Relaxed crystal structures

Pd3BeH (P4/mmm), relaxed in r2SCAN:
{"group": "P4/mmm", "cell": {"a": 2.79, "c": 7.017}, "sites": [["Pd", "1a", 0, 0, 0], ["Pd", "2h", 0.5, 0.5, 0.3046], ["Be", "1b", 0, 0, 0.5], ["H", "1c", 0.5, 0.5, 0]]}

ZrBe2H (P-6m2), relaxed in r2SCAN:
{"group": "P-6m2", "cell": {"a": 3.746, "c": 3.373}, "sites": [["Zr", "1a", 0, 0, 0], ["Be", "1d", "1/3", "2/3", 0.5], ["Be", "1f", "2/3", "1/3", 0.5], ["H", "1c", "1/3", "2/3", 0]]}

Ni3BeH (P4/mmm), relaxed in r2SCAN:
{"group": "P4/mmm", "cell": {"a": 2.542, "c": 6.231}, "sites": [["Ni", "1a", 0, 0, 0], ["Ni", "2h", 0.5, 0.5, 0.292], ["Be", "1b", 0, 0, 0.5], ["H", "1c", 0.5, 0.5, 0]]}

Ni5Be3H (P4/mmm), relaxed in r2SCAN:
{"group": "P4/mmm", "cell": {"a": 2.558, "c": 11.443}, "sites": [["Ni", "1a", 0, 0, 0], ["Ni", "2h", 0.5, 0.5, 0.1586], ["Ni", "2h", 0.5, 0.5, 0.3859], ["Be", "2g", 0, 0, 0.2687], ["Be", "1b", 0, 0, 0.5], ["H", "1c", 0.5, 0.5, 0]]}

Ni2BeH2 (I4/mmm), relaxed in r2SCAN:
{"group": "I4/mmm", "cell": {"a": 2.534, "c": 10.201}, "sites": [["Be", "2a", 0, 0, 0], ["Ni", "4e", 0, 0, 0.3578], ["H", "4e", 0, 0, 0.1686]]}

Ni2BeH (I-4m2), relaxed in r2SCAN:
{"group": "I-4m2", "cell": {"a": 2.561, "c": 9.442}, "sites": [["Be", "2a", 0, 0, 0], ["Ni", "4e", 0, 0, 0.3604], ["H", "2c", 0, 0.5, 0.25]]}

Ni5Be2H2 (I4/mmm), relaxed in r2SCAN:
{"group": "I4/mmm", "cell": {"a": 2.563, "c": 21.317}, "sites": [["Ni", "2a", 0, 0, 0], ["Ni", "4e", 0, 0, 0.1214], ["Ni", "4e", 0, 0, 0.2943], ["Be", "4e", 0, 0, 0.438], ["H", "4e", 0, 0, 0.2058]]}

Rh3BeH (P4/mmm), relaxed in PBEsol:
{"group": "P4/mmm", "cell": {"a": 2.745, "c": 6.684}, "sites": [["Rh", "1a", 0, 0, 0], ["Rh", "2h", 0.5, 0.5, 0.2976], ["Be", "1b", 0, 0, 0.5], ["H", "1c", 0.5, 0.5, 0]]}

Ni4Be2H (P4/mmm), relaxed in PBEsol:
{"group": "P4/mmm", "cell": {"a": 2.55, "c": 8.794}, "sites": [["Ni", "1a", 0, 0, 0], ["Ni", "2h", 0.5, 0.5, 0.2055], ["Ni", "1d", 0.5, 0.5, 0.5], ["Be", "2g", 0, 0, 0.3495], ["H", "1c", 0.5, 0.5, 0]]}

Ni6Be2H3 (P4/mmm), relaxed in r2SCAN:
{"group": "P4/mmm", "cell": {"a": 2.565, "c": 12.535}, "sites": [["Ni", "1a", 0, 0, 0], ["Ni", "2h", 0.5, 0.5, 0.1499], ["Ni", "2g", 0, 0, 0.2933], ["Ni", "1b", 0, 0, 0.5], ["Be", "2h", 0.5, 0.5, 0.3942], ["H", "1c", 0.5, 0.5, 0], ["H", "2g", 0, 0, 0.1501]]}

Ni5Be2H2 (P4/mmm), relaxed in r2SCAN:
{"group": "P4/mmm", "cell": {"a": 2.568, "c": 21.26}, "sites": [["Ni", "1a", 0, 0, 0], ["Ni", "2h", 0.5, 0.5, 0.0823], ["Ni", "2g", 0, 0, 0.1714], ["Ni", "2h", 0.5, 0.5, 0.2557], ["Ni", "2h", 0.5, 0.5, 0.3774], ["Ni", "1d", 0.5, 0.5, 0.5], ["Be", "2g", 0, 0, 0.3146], ["Be", "2g", 0, 0, 0.4382], ["H", "2g", 0, 0, 0.0845], ["H", "2h", 0.5, 0.5, 0.1711]]}

Ni5Be2H2 (I-4m2), relaxed in r2SCAN:
{"group": "I-4m2", "cell": {"a": 2.554, "c": 22.194}, "sites": [["Ni", "2a", 0, 0, 0], ["Ni", "4e", 0, 0, 0.1185], ["Ni", "4e", 0, 0, 0.2883], ["Be", "4e", 0, 0, 0.4406], ["H", "4f", 0, 0.5, 0.1663]]}
